Relaxed surfaces of SiO2 (Cm)

Miller indices refer to the conventional cell with roughly a = 10.3 Å, b = 15.0 Å, c = 8.9 Å, beta = 105.4°. A slab's termination, or an adsorbate's site, needn't be the most stable one. Unless it was free, the lattice is the bulk crystal's, which may come from another functional.

A (20-1) slab (96 O and 48 Si atoms), relaxed in r2SCAN with the first 60 atoms held:
144
Lattice="11.778 0 0 -4.2424 23.1709 0 0 0 23.6372" pbc="T T F"
O 2.023 1.518 9.953
Si 0.868 7.091 9.972
O 8.528 9.322 9.953
Si 2.838 9.455 9.972
O -0.098 13.103 9.953
Si -1.254 18.677 9.972
O 6.407 20.908 9.953
Si 0.717 21.04 9.972
O 3.435 3.743 10.13
O 6.594 7.533 10.13
O 1.313 15.328 10.13
O 4.473 19.118 10.13
O 1.779 5.774 10.176
O 4.298 8.796 10.176
O -0.342 17.359 10.176
O 2.177 20.381 10.176
Si 3.47 2.141 10.306
Si 8.176 7.787 10.306
Si 1.348 13.726 10.306
Si 6.055 19.373 10.306
O 4.376 6.17 10.431
O 2.255 17.755 10.431
Si 3.153 5.178 10.782
Si 5.132 7.552 10.782
Si 1.031 16.763 10.782
Si 3.01 19.137 10.782
O 0.131 7.463 11.363
O 2.34 10.112 11.363
O -1.99 19.048 11.363
O 0.219 21.698 11.363
O 3.822 1.755 11.819
O 8.619 7.51 11.819
O 1.701 13.341 11.819
O 6.498 19.095 11.819
O 3.017 5.023 12.387
O 5.26 7.713 12.387
O 0.896 16.608 12.387
O 3.139 19.298 12.387
Si 0.241 7.614 12.97
Si 2.211 9.977 12.97
Si -1.88 19.2 12.97
Si 0.089 21.562 12.97
O 0.976 9.004 13.338
O -1.145 20.589 13.338
Si 4.048 1.433 13.37
Si 8.977 7.346 13.37
Si 1.927 13.018 13.37
Si 6.855 18.931 13.37
O 1.085 6.378 13.576
O -1.229 7.612 13.606
O 3.579 9.37 13.576
O 1.948 11.423 13.606
O -1.036 17.963 13.576
O -3.35 19.197 13.606
O 1.458 20.955 13.576
O -0.173 23.009 13.606
Si 2.536 5.698 13.777
Si 4.509 8.065 13.777
Si 0.414 17.283 13.777
Si 2.387 19.651 13.777
O 1.811 1.118 7.308
O -0.308 12.7 7.309
O 10.117 4.643 7.848
O 7.997 16.229 7.846
O 7.451 11.32 8.244
O 5.327 22.907 8.249
Si 1.05 1.227 8.628
Si -1.071 12.812 8.628
O -0.108 2.451 8.782
O -2.227 14.036 8.778
Si 10.409 3.393 8.928
O -0.286 6.746 8.913
O 2.998 10.66 8.884
Si 8.289 14.979 8.924
O -2.407 18.331 8.913
O 0.878 22.246 8.884
O 9.081 2.422 8.99
O 6.962 14.007 8.984
Si 5.724 0.5 9.13
Si 10.211 5.753 9.065
Si 3.602 12.085 9.125
Si 8.089 17.338 9.065
O 7.25 0.661 9.237
O -1.834 11.433 9.224
O 5.129 12.246 9.223
Si 6.78 12.437 9.242
O -3.955 23.018 9.223
Si 8.901 0.853 9.25
O 4.767 1.684 9.379
O 8.938 6.715 9.36
O 2.647 13.269 9.38
O 6.817 18.299 9.361
O 1.777 8.356 9.478
Si 8.493 10.871 9.495
O -0.344 19.942 9.478
Si 6.372 22.458 9.497
O 10.437 4.526 10.166
O 8.315 16.11 10.164
O 9.693 0.24 10.544
O 7.568 11.825 10.539
O 7.913 1.569 13.124
O 5.789 13.153 13.126
O 0.205 3.267 13.586
O 8.616 5.785 13.625
O -1.918 14.85 13.586
O 6.497 17.369 13.624
O 5.361 2.124 13.964
O 3.238 13.711 13.966
O 2.695 2.011 14.145
O 0.573 13.596 14.145
O 3.575 6.828 14.235
O 6.731 10.687 14.202
O 1.454 18.413 14.236
O 4.613 22.273 14.195
Si 8.727 0.628 14.33
Si 6.945 2.184 14.282
Si 6.603 12.214 14.334
Si 4.822 13.771 14.284
O 8.145 8.195 14.474
O 6.024 19.78 14.475
O 10.11 1.526 14.639
Si 1.542 3.078 14.578
O 7.212 3.774 14.595
O 7.987 13.111 14.642
Si -0.58 14.663 14.578
O 5.091 15.361 14.595
Si 10.93 2.873 14.83
O 2.34 4.49 14.828
Si 8.808 14.458 14.831
O 0.218 16.075 14.827
Si 8.405 4.785 14.875
Si 6.284 16.372 14.875
O 5.609 7.905 15.039
O 3.487 19.492 15.039
O 9.823 4.092 15.249
Si 7.053 7.328 15.205
Si 4.931 18.915 15.207
O 7.701 15.677 15.25
O 7.57 1.25 15.451
O 5.446 12.838 15.455
O 0.493 2.728 15.833
O -1.629 14.313 15.833
O 7.568 5.982 15.88
O 5.446 17.567 15.879

A (20-1) slab (96 O and 48 Si atoms), relaxed in r2SCAN with the first 60 atoms held:
144
Lattice="11.778 0 0 -4.2424 23.1709 0 0 0 23.6372" pbc="T T F"
O 2.023 1.518 8.928
Si 0.868 7.091 8.947
O 8.528 9.322 8.928
Si 2.838 9.455 8.947
O -0.098 13.103 8.928
Si -1.254 18.677 8.947
O 6.407 20.908 8.928
Si 0.717 21.04 8.947
O 3.435 3.743 9.105
O 6.594 7.533 9.105
O 1.313 15.328 9.105
O 4.473 19.118 9.105
O 1.779 5.774 9.15
O 4.298 8.796 9.15
O -0.342 17.359 9.15
O 2.177 20.381 9.15
Si 3.47 2.141 9.28
Si 8.176 7.787 9.28
Si 1.348 13.726 9.28
Si 6.055 19.373 9.28
O 4.376 6.17 9.405
O 2.255 17.755 9.405
Si 3.153 5.178 9.756
Si 5.132 7.552 9.756
Si 1.031 16.763 9.756
Si 3.01 19.137 9.756
O 0.131 7.463 10.338
O 2.34 10.112 10.338
O -1.99 19.048 10.338
O 0.219 21.698 10.338
O 3.822 1.755 10.793
O 8.619 7.51 10.793
O 1.701 13.341 10.793
O 6.498 19.095 10.793
O 3.017 5.023 11.362
O 5.26 7.713 11.362
O 0.896 16.608 11.362
O 3.139 19.298 11.362
Si 0.241 7.614 11.944
Si 2.211 9.977 11.944
Si -1.88 19.2 11.944
Si 0.089 21.562 11.944
Si 4.048 1.433 12.345
Si 8.977 7.346 12.345
O 0.976 9.004 12.312
Si 1.927 13.018 12.345
Si 6.855 18.931 12.345
O -1.145 20.589 12.312
O 1.085 6.378 12.55
O -1.229 7.612 12.581
O 3.579 9.37 12.55
O 1.948 11.423 12.581
O -1.036 17.963 12.55
O -3.35 19.197 12.581
O 1.458 20.955 12.55
O -0.173 23.009 12.581
Si 2.536 5.698 12.751
Si 4.509 8.065 12.751
Si 0.414 17.283 12.751
Si 2.387 19.651 12.751
O 1.812 1.119 6.283
O -0.31 12.705 6.283
O 10.114 4.641 6.828
O 7.992 16.225 6.829
O 7.441 11.328 7.239
O 5.322 22.912 7.236
Si 1.05 1.227 7.602
Si -1.072 12.812 7.603
O -0.108 2.45 7.755
O -2.23 14.035 7.756
Si 10.409 3.393 7.909
O -0.285 6.747 7.886
O 3.003 10.662 7.861
Si 8.288 14.979 7.911
O -2.406 18.332 7.885
O 0.881 22.247 7.861
O 9.081 2.425 7.983
Si 10.212 5.753 8.042
O 6.959 14.011 7.988
Si 8.091 17.338 8.043
Si 5.726 0.5 8.113
Si 3.606 12.086 8.114
O 7.251 0.661 8.237
Si 8.901 0.855 8.242
O -1.834 11.431 8.196
O 5.13 12.247 8.243
Si 6.78 12.441 8.247
O -3.955 23.017 8.196
O 8.939 6.713 8.338
O 6.818 18.299 8.338
O 4.769 1.685 8.356
O 2.647 13.27 8.356
O 1.777 8.357 8.452
Si 8.494 10.874 8.478
O -0.344 19.942 8.452
Si 6.373 22.459 8.477
O 10.445 4.529 9.145
O 8.325 16.115 9.146
O 9.701 0.241 9.531
O 7.581 11.825 9.534
O 7.914 1.596 12.075
O 5.791 13.182 12.074
O -1.91 14.857 12.549
O 0.211 3.272 12.55
O 8.608 5.785 12.598
O 6.486 17.371 12.598
O 5.361 2.125 12.939
O 3.239 13.711 12.939
O 2.697 2.011 13.121
O 6.734 10.697 13.095
O 0.575 13.596 13.121
O 4.614 22.282 13.096
Si 6.946 2.186 13.245
O 3.576 6.827 13.211
Si 4.824 13.772 13.245
O 1.454 18.413 13.211
Si 8.731 0.634 13.263
Si 6.609 12.22 13.261
Si 1.543 3.079 13.549
O 8.15 8.194 13.456
Si -0.578 14.665 13.548
O 6.029 19.779 13.456
O 10.114 1.528 13.584
O 7.207 3.773 13.58
O 7.992 13.113 13.582
O 5.085 15.359 13.58
Si 10.931 2.875 13.788
O 2.341 4.49 13.803
Si 8.402 4.784 13.846
Si 8.809 14.461 13.786
O 0.22 16.075 13.803
Si 6.281 16.369 13.846
O 5.614 7.911 14.009
O 3.493 19.496 14.009
O 9.823 4.091 14.212
Si 7.054 7.325 14.18
O 7.701 15.677 14.211
Si 4.933 18.911 14.18
O 7.577 1.237 14.398
O 5.456 12.823 14.398
O 0.488 2.726 14.797
O -1.634 14.311 14.796
O 7.568 5.979 14.857
O 5.447 17.565 14.858

A (20-1) slab with H2O added as an adsorbate (2 H, 97 O and 48 Si atoms), relaxed in r2SCAN with the first 40 atoms held:
147
Lattice="11.778 0 0 -4.2424 23.1709 0 0 0 23.6372" pbc="T T F"
O 1.812 1.119 6.281
O -0.31 12.705 6.281
O 10.114 4.641 6.826
O 7.992 16.225 6.828
O 7.441 11.328 7.237
O 5.322 22.912 7.234
Si 1.05 1.227 7.601
Si -1.072 12.812 7.601
O -0.108 2.45 7.753
O -2.23 14.035 7.755
Si 10.409 3.393 7.907
O -0.285 6.747 7.884
O 3.003 10.662 7.859
Si 8.288 14.979 7.91
O -2.406 18.332 7.884
O 0.881 22.247 7.859
O 9.081 2.425 7.981
Si 10.212 5.753 8.041
O 6.959 14.011 7.987
Si 8.091 17.338 8.041
Si 5.726 0.5 8.111
Si 3.606 12.086 8.113
O 7.251 0.661 8.236
Si 8.901 0.855 8.241
O -1.834 11.431 8.194
O 5.13 12.247 8.241
Si 6.78 12.441 8.246
O -3.955 23.017 8.194
O 8.939 6.713 8.336
O 6.818 18.299 8.336
O 4.769 1.685 8.354
O 2.647 13.27 8.355
O 1.777 8.357 8.451
Si 8.494 10.874 8.477
O -0.344 19.942 8.451
Si 6.373 22.459 8.475
O 10.445 4.529 9.143
O 8.325 16.115 9.144
O 9.701 0.241 9.529
O 7.581 11.825 9.532
O 6.357 20.88 8.629
O 8.471 9.301 8.672
O 2.059 1.489 8.925
Si 0.852 7.116 8.944
O -0.065 13.118 8.929
Si -1.241 18.68 8.928
O 3.428 3.756 9.011
Si 2.893 9.388 8.952
Si 0.758 20.996 8.956
O 4.349 8.722 9.057
O 1.383 15.351 9.081
O -0.264 17.416 9.131
O 2.215 20.321 9.115
O 1.8 5.844 9.18
O 6.627 7.489 9.204
Si 8.199 7.822 9.229
Si 6.098 19.428 9.202
Si 3.43 2.173 9.265
Si 1.324 13.758 9.274
O 4.532 19.094 9.274
O 4.403 6.114 9.384
O 2.329 17.735 9.502
Si 3.15 5.158 9.719
Si 1.068 16.763 9.747
Si 5.139 7.485 9.77
Si 3.045 19.132 9.836
O 0.114 7.594 10.299
O -1.943 19.075 10.333
O 2.567 10.053 10.401
O 0.403 21.657 10.39
O 8.73 7.875 10.74
O 6.742 19.452 10.677
O 3.87 1.791 10.768
O 1.762 13.337 10.779
O 2.992 4.921 11.309
O 0.882 16.546 11.341
O 5.126 7.633 11.379
O 3.11 19.315 11.458
O 7.382 1.247 11.906
Si 0.248 7.668 11.902
O 5.454 13.109 11.886
Si -1.796 19.236 11.925
Si 2.343 9.915 12.024
Si 0.169 21.591 12.008
Si 7.044 18.94 12.126
O 8.796 5.728 12.21
Si 9.057 7.321 12.198
O 6.631 17.367 12.241
Si 3.811 1.467 12.348
O -0.039 3.112 12.289
O 1.037 9.021 12.305
Si 1.75 12.984 12.346
O -1.087 20.618 12.294
O 1.03 6.369 12.409
O -1.993 14.862 12.37
O -1.024 17.968 12.527
O -1.203 7.71 12.578
O 2.052 11.413 12.574
O -3.253 19.228 12.613
O -0.177 23.041 12.557
Si 2.387 5.548 12.673
Si 0.369 17.198 12.723
Si 4.467 7.815 12.849
O 3.614 9.219 12.763
O 1.436 20.895 12.768
O 7.117 3.76 12.906
Si 2.34 19.58 12.855
O 2.367 1.856 12.977
Si 6.665 2.199 13.038
O 6.505 10.82 12.95
O 0.345 13.452 13.035
O 2.989 13.804 13.028
Si 8.349 0.519 13.147
O 5.037 2.233 13.059
H 7.298 10.309 13.128
Si 6.412 12.408 13.067
Si 4.586 13.876 13.075
O 5.006 15.449 13.146
O 9.803 1.354 13.155
O 3.473 6.598 13.245
O 7.868 13.115 13.208
O 1.449 18.277 13.245
O 6.056 19.74 13.185
O 4.194 22.149 13.215
O 8.113 8.059 13.297
Si 1.213 2.937 13.364
Si 8.289 4.741 13.402
Si -0.727 14.603 13.434
Si 10.62 2.687 13.47
Si 8.681 14.464 13.545
Si 6.239 16.412 13.486
O 2.022 4.327 13.659
O 0.111 15.963 13.739
O 9.594 3.902 13.897
O 5.634 7.752 13.957
O 7.572 15.622 13.962
Si 4.974 18.952 13.987
O 3.495 19.427 14.063
O 5.385 13.021 14.238
O 7.401 1.417 14.267
Si 7.144 7.358 14.417
O 0.131 2.51 14.542
O 7.593 5.782 14.478
O 5.502 17.545 14.532
O -1.845 14.231 14.616
O 7.307 8.022 15.88
H 7.985 7.66 16.453

A (20-1) slab with H2O added as an adsorbate (2 H, 97 O and 48 Si atoms), relaxed in r2SCAN with the first 40 atoms held:
147
Lattice="11.778 0 0 -4.2424 23.1709 0 0 0 23.6372" pbc="T T F"
O 1.812 1.119 6.281
O -0.31 12.705 6.281
O 10.114 4.641 6.826
O 7.992 16.225 6.828
O 7.441 11.328 7.237
O 5.322 22.912 7.234
Si 1.05 1.227 7.601
Si -1.072 12.812 7.601
O -0.108 2.45 7.753
O -2.23 14.035 7.755
Si 10.409 3.393 7.907
O -0.285 6.747 7.884
O 3.003 10.662 7.859
Si 8.288 14.979 7.91
O -2.406 18.332 7.884
O 0.881 22.247 7.859
O 9.081 2.425 7.981
Si 10.212 5.753 8.041
O 6.959 14.011 7.987
Si 8.091 17.338 8.041
Si 5.726 0.5 8.111
Si 3.606 12.086 8.113
O 7.251 0.661 8.236
Si 8.901 0.855 8.241
O -1.834 11.431 8.194
O 5.13 12.247 8.241
Si 6.78 12.441 8.246
O -3.955 23.017 8.194
O 8.939 6.713 8.336
O 6.818 18.299 8.336
O 4.769 1.685 8.354
O 2.647 13.27 8.355
O 1.777 8.357 8.451
Si 8.494 10.874 8.477
O -0.344 19.942 8.451
Si 6.373 22.459 8.475
O 10.445 4.529 9.143
O 8.325 16.115 9.144
O 9.701 0.241 9.529
O 7.581 11.825 9.532
O 6.357 20.88 8.628
O 8.466 9.301 8.673
O 2.059 1.485 8.926
Si 0.849 7.119 8.946
Si 2.895 9.386 8.95
O -0.065 13.118 8.93
Si -1.238 18.677 8.927
O 3.419 3.755 9.009
O 4.352 8.72 9.049
Si 0.759 20.995 8.956
O 1.386 15.351 9.083
O -0.26 17.414 9.124
O 2.216 20.32 9.113
O 1.797 5.849 9.194
O 6.63 7.486 9.216
Si 8.201 7.822 9.232
Si 6.1 19.428 9.202
Si 3.428 2.172 9.264
Si 1.325 13.758 9.275
O 4.534 19.094 9.275
O 4.404 6.11 9.359
O 2.331 17.736 9.509
Si 3.152 5.159 9.716
Si 1.07 16.763 9.748
Si 5.135 7.479 9.762
Si 3.047 19.133 9.837
O 0.105 7.607 10.294
O -1.937 19.066 10.336
O 2.573 10.048 10.401
O 0.407 21.658 10.389
O 8.743 7.875 10.739
O 6.746 19.454 10.676
O 3.873 1.793 10.767
O 1.763 13.338 10.779
O 3.014 4.929 11.309
O 0.877 16.548 11.342
O 5.101 7.617 11.371
O 3.116 19.323 11.459
O 7.382 1.242 11.908
Si 0.249 7.666 11.898
O 5.474 13.113 11.874
Si -1.792 19.235 11.928
Si 2.347 9.912 12.024
Si 0.171 21.592 12.008
Si 7.047 18.941 12.126
O 8.799 5.726 12.208
Si 9.063 7.319 12.199
O 6.631 17.369 12.24
Si 3.813 1.467 12.346
O -0.041 3.102 12.285
O 1.045 9.014 12.307
Si 1.758 12.983 12.347
O -1.087 20.621 12.29
O 1.029 6.359 12.385
O -1.973 14.874 12.373
O -1.018 17.973 12.541
O -1.198 7.706 12.583
O 2.051 11.409 12.572
O -3.25 19.228 12.613
O -0.173 23.042 12.556
Si 2.388 5.548 12.667
Si 0.375 17.201 12.727
Si 4.461 7.81 12.847
O 3.621 9.222 12.764
O 1.436 20.896 12.77
O 7.12 3.757 12.903
O 6.543 10.825 12.931
Si 2.346 19.584 12.856
O 2.367 1.854 12.973
Si 6.666 2.197 13.037
Si 6.438 12.411 13.05
O 0.359 13.456 13.043
O 3.006 13.792 13.024
O 5.038 2.235 13.058
H 7.345 10.312 13.056
Si 4.603 13.869 13.069
O 5.018 15.443 13.147
Si 8.346 0.514 13.151
O 9.803 1.345 13.16
O 7.89 13.125 13.196
O 1.459 18.278 13.243
O 6.061 19.741 13.186
O 4.186 22.144 13.22
O 3.459 6.604 13.255
O 8.117 8.056 13.295
Si 1.212 2.934 13.359
Si 8.293 4.737 13.399
Si -0.712 14.609 13.441
Si 10.62 2.679 13.469
Si 8.696 14.474 13.544
Si 6.247 16.413 13.485
O 2.019 4.325 13.65
O 0.128 15.968 13.747
O 9.597 3.896 13.894
O 5.636 7.739 13.944
O 7.584 15.629 13.96
Si 4.979 18.952 13.986
O 3.5 19.427 14.065
O 5.407 13.008 14.224
O 7.4 1.416 14.268
Si 7.144 7.352 14.409
O 0.133 2.507 14.539
O 7.597 5.778 14.476
O 5.507 17.545 14.531
O -1.833 14.239 14.62
O 7.3 8.018 15.871
H 7.958 7.648 16.46

A (20-1) slab with NH3 added as an adsorbate (3 H, 1 N, 96 O and 48 Si atoms), relaxed in r2SCAN with the first 40 atoms held:
148
Lattice="11.778 0 0 -4.2424 23.1709 0 0 0 23.6372" pbc="T T F"
O 1.812 1.119 6.281
O -0.31 12.705 6.281
O 10.114 4.641 6.826
O 7.992 16.225 6.828
O 7.441 11.328 7.237
O 5.322 22.912 7.234
Si 1.05 1.227 7.601
Si -1.072 12.812 7.601
O -0.108 2.45 7.753
O -2.23 14.035 7.755
Si 10.409 3.393 7.907
O -0.285 6.747 7.884
O 3.003 10.662 7.859
Si 8.288 14.979 7.91
O -2.406 18.332 7.884
O 0.881 22.247 7.859
O 9.081 2.425 7.981
Si 10.212 5.753 8.041
O 6.959 14.011 7.987
Si 8.091 17.338 8.041
Si 5.726 0.5 8.111
Si 3.606 12.086 8.113
O 7.251 0.661 8.236
Si 8.901 0.855 8.241
O -1.834 11.431 8.194
O 5.13 12.247 8.241
Si 6.78 12.441 8.246
O -3.955 23.017 8.194
O 8.939 6.713 8.336
O 6.818 18.299 8.336
O 4.769 1.685 8.354
O 2.647 13.27 8.355
O 1.777 8.357 8.451
Si 8.494 10.874 8.477
O -0.344 19.942 8.451
Si 6.373 22.459 8.475
O 10.445 4.529 9.143
O 8.325 16.115 9.144
O 9.701 0.241 9.529
O 7.581 11.825 9.532
O 8.466 9.302 8.672
O 6.362 20.88 8.652
O 2.061 1.485 8.926
Si 0.849 7.12 8.946
O -0.06 13.111 8.933
Si -1.249 18.689 8.932
O 3.419 3.758 9.006
Si 2.892 9.388 8.951
Si 0.753 21 8.958
O 4.351 8.725 9.052
O 1.372 15.351 9.075
O 2.209 20.327 9.126
O 1.798 5.85 9.199
O 6.633 7.494 9.223
Si 8.206 7.822 9.228
O -0.28 17.421 9.151
Si 6.093 19.422 9.208
Si 3.429 2.175 9.266
Si 1.325 13.759 9.285
O 4.524 19.095 9.265
O 4.407 6.114 9.353
O 2.32 17.735 9.481
Si 3.156 5.162 9.714
Si 1.062 16.764 9.742
Si 5.135 7.483 9.761
Si 3.038 19.127 9.83
O 0.108 7.615 10.292
O -1.964 19.11 10.323
O 2.566 10.058 10.398
O 0.394 21.675 10.386
O 8.783 7.843 10.717
O 6.712 19.417 10.693
O 3.869 1.807 10.774
O 1.757 13.369 10.805
O 3.03 4.931 11.31
O 0.886 16.55 11.338
O 5.097 7.618 11.37
O 3.097 19.29 11.457
Si 0.256 7.662 11.895
Si -1.806 19.263 11.916
O 7.393 1.37 11.958
Si 2.346 9.921 12.021
Si 0.173 21.611 12.006
Si 7.05 18.928 12.143
Si 9.075 7.318 12.189
O -0.066 3.144 12.333
O 8.776 5.732 12.255
O 1.058 9.004 12.312
O 5.492 12.794 12.332
O 6.71 17.342 12.273
O -1.076 20.631 12.297
Si 3.804 1.488 12.355
O 1.029 6.345 12.367
Si 1.75 12.994 12.373
O -2.079 14.703 12.5
O -1.053 17.968 12.489
O -1.185 7.692 12.588
O 2.037 11.415 12.572
O -3.257 19.284 12.614
O -0.166 23.061 12.56
Si 2.392 5.55 12.663
Si 0.339 17.201 12.706
Si 4.453 7.819 12.841
O 3.629 9.24 12.758
Si 2.318 19.572 12.847
O 1.442 20.905 12.753
O 2.348 1.863 12.972
O 5.079 15.385 13.013
O 5.012 2.272 13.08
Si 6.642 2.263 13.115
O 7.076 3.835 13.088
O 0.351 13.454 13.087
O 2.999 13.788 13.076
Si 8.326 0.579 13.186
O 9.782 1.409 13.248
O 8.131 8.1 13.242
Si 4.591 13.842 13.244
O 1.407 18.286 13.244
O 6.038 19.695 13.204
O 4.168 22.208 13.198
O 3.443 6.624 13.254
Si 1.206 2.953 13.381
Si 10.609 2.738 13.539
Si 8.286 4.81 13.507
Si -0.745 14.581 13.504
Si 6.257 16.369 13.478
O 2.035 4.334 13.657
Si 6.353 12.365 13.701
O 7.835 13.039 13.715
O 0.067 15.972 13.719
Si 8.67 14.414 13.775
O 5.619 7.733 13.947
O 9.595 3.959 13.983
O 6.375 10.803 13.972
Si 4.937 18.899 13.971
O 7.566 15.617 14.066
O 3.472 19.416 14.055
O 7.353 1.428 14.323
Si 7.166 7.48 14.386
O 5.43 17.473 14.493
O 0.142 2.548 14.584
O 7.643 5.913 14.564
H 6.906 10.279 14.593
O 5.293 13.278 14.63
O -1.785 14.294 14.781
N 7.335 8.472 15.767
H 8.219 8.456 16.256
H 6.581 8.455 16.44

A (20-1) slab with NH3 added as an adsorbate (3 H, 1 N, 96 O and 48 Si atoms), relaxed in r2SCAN with the first 40 atoms held:
148
Lattice="11.778 0 0 -4.2424 23.1709 0 0 0 23.6372" pbc="T T F"
O 1.812 1.119 6.281
O -0.31 12.705 6.281
O 10.114 4.641 6.826
O 7.992 16.225 6.828
O 7.441 11.328 7.237
O 5.322 22.912 7.234
Si 1.05 1.227 7.601
Si -1.072 12.812 7.601
O -0.108 2.45 7.753
O -2.23 14.035 7.755
Si 10.409 3.393 7.907
O -0.285 6.747 7.884
O 3.003 10.662 7.859
Si 8.288 14.979 7.91
O -2.406 18.332 7.884
O 0.881 22.247 7.859
O 9.081 2.425 7.981
Si 10.212 5.753 8.041
O 6.959 14.011 7.987
Si 8.091 17.338 8.041
Si 5.726 0.5 8.111
Si 3.606 12.086 8.113
O 7.251 0.661 8.236
Si 8.901 0.855 8.241
O -1.834 11.431 8.194
O 5.13 12.247 8.241
Si 6.78 12.441 8.246
O -3.955 23.017 8.194
O 8.939 6.713 8.336
O 6.818 18.299 8.336
O 4.769 1.685 8.354
O 2.647 13.27 8.355
O 1.777 8.357 8.451
Si 8.494 10.874 8.477
O -0.344 19.942 8.451
Si 6.373 22.459 8.475
O 10.445 4.529 9.143
O 8.325 16.115 9.144
O 9.701 0.241 9.529
O 7.581 11.825 9.532
O 8.464 9.302 8.673
O 6.364 20.88 8.651
O 2.061 1.486 8.926
Si 0.849 7.12 8.947
O -0.06 13.112 8.933
Si -1.246 18.686 8.93
O 3.421 3.757 9.011
Si 2.893 9.387 8.952
Si 0.754 21 8.958
O 4.352 8.725 9.057
O 1.376 15.351 9.076
O -0.276 17.419 9.143
O 2.211 20.326 9.123
O 1.798 5.85 9.198
O 6.636 7.492 9.239
Si 8.209 7.822 9.231
Si 6.094 19.423 9.207
Si 3.429 2.175 9.266
Si 1.325 13.759 9.284
O 4.525 19.096 9.264
O 4.408 6.113 9.353
O 2.322 17.736 9.485
Si 3.156 5.163 9.716
Si 1.064 16.764 9.741
Si 5.135 7.482 9.766
Si 3.04 19.129 9.83
O 0.109 7.614 10.294
O -1.958 19.1 10.326
O 2.566 10.055 10.4
O 0.397 21.672 10.386
O 8.798 7.844 10.715
O 6.714 19.42 10.692
O 3.87 1.801 10.772
O 1.757 13.367 10.804
O 3.03 4.936 11.312
O 0.884 16.552 11.337
O 5.089 7.612 11.376
O 3.101 19.296 11.456
O 7.385 1.337 11.944
Si 0.252 7.662 11.898
Si -1.803 19.257 11.918
Si 2.344 9.919 12.024
Si 0.173 21.608 12.006
Si 7.049 18.931 12.142
O 8.786 5.723 12.24
Si 9.075 7.313 12.188
O -0.063 3.133 12.321
O 1.053 9.006 12.314
O 5.494 12.832 12.291
O 6.698 17.348 12.273
O -1.078 20.628 12.294
Si 3.805 1.482 12.353
O 1.025 6.345 12.371
Si 1.75 12.993 12.371
O -2.068 14.727 12.493
O -1.047 17.969 12.5
O -1.188 7.693 12.593
O 2.039 11.415 12.572
O -3.255 19.277 12.613
O -0.168 23.057 12.56
Si 2.388 5.549 12.665
Si 0.346 17.203 12.708
Si 4.448 7.815 12.848
O 3.623 9.236 12.764
Si 2.323 19.577 12.847
O 1.441 20.905 12.756
O 2.35 1.858 12.971
O 7.085 3.815 13.045
O 5.067 15.4 13.037
Si 6.645 2.246 13.096
O 5.015 2.263 13.077
O 0.349 13.454 13.083
O 2.996 13.79 13.073
Si 8.328 0.561 13.173
O 9.783 1.392 13.22
O 8.116 8.08 13.236
Si 4.589 13.85 13.234
O 1.418 18.286 13.242
O 6.044 19.705 13.205
O 4.17 22.19 13.198
O 3.438 6.62 13.263
Si 1.204 2.945 13.374
Si 10.609 2.721 13.52
Si 8.287 4.791 13.48
Si -0.739 14.587 13.501
Si 6.254 16.38 13.487
Si 6.363 12.377 13.646
O 2.029 4.329 13.654
O 7.841 13.057 13.678
O 0.081 15.972 13.722
Si 8.675 14.431 13.76
O 6.401 10.806 13.871
O 9.594 3.941 13.963
O 5.613 7.732 13.956
Si 4.944 18.912 13.975
O 7.568 15.629 14.063
O 3.476 19.423 14.057
O 7.362 1.421 14.308
Si 7.159 7.452 14.386
O 7.632 5.882 14.541
H 6.947 10.311 14.498
O 5.44 17.49 14.504
O 0.137 2.533 14.571
O 5.3 13.256 14.602
O -1.786 14.299 14.772
N 7.344 8.41 15.785
H 8.218 8.355 16.287
H 6.578 8.419 16.443
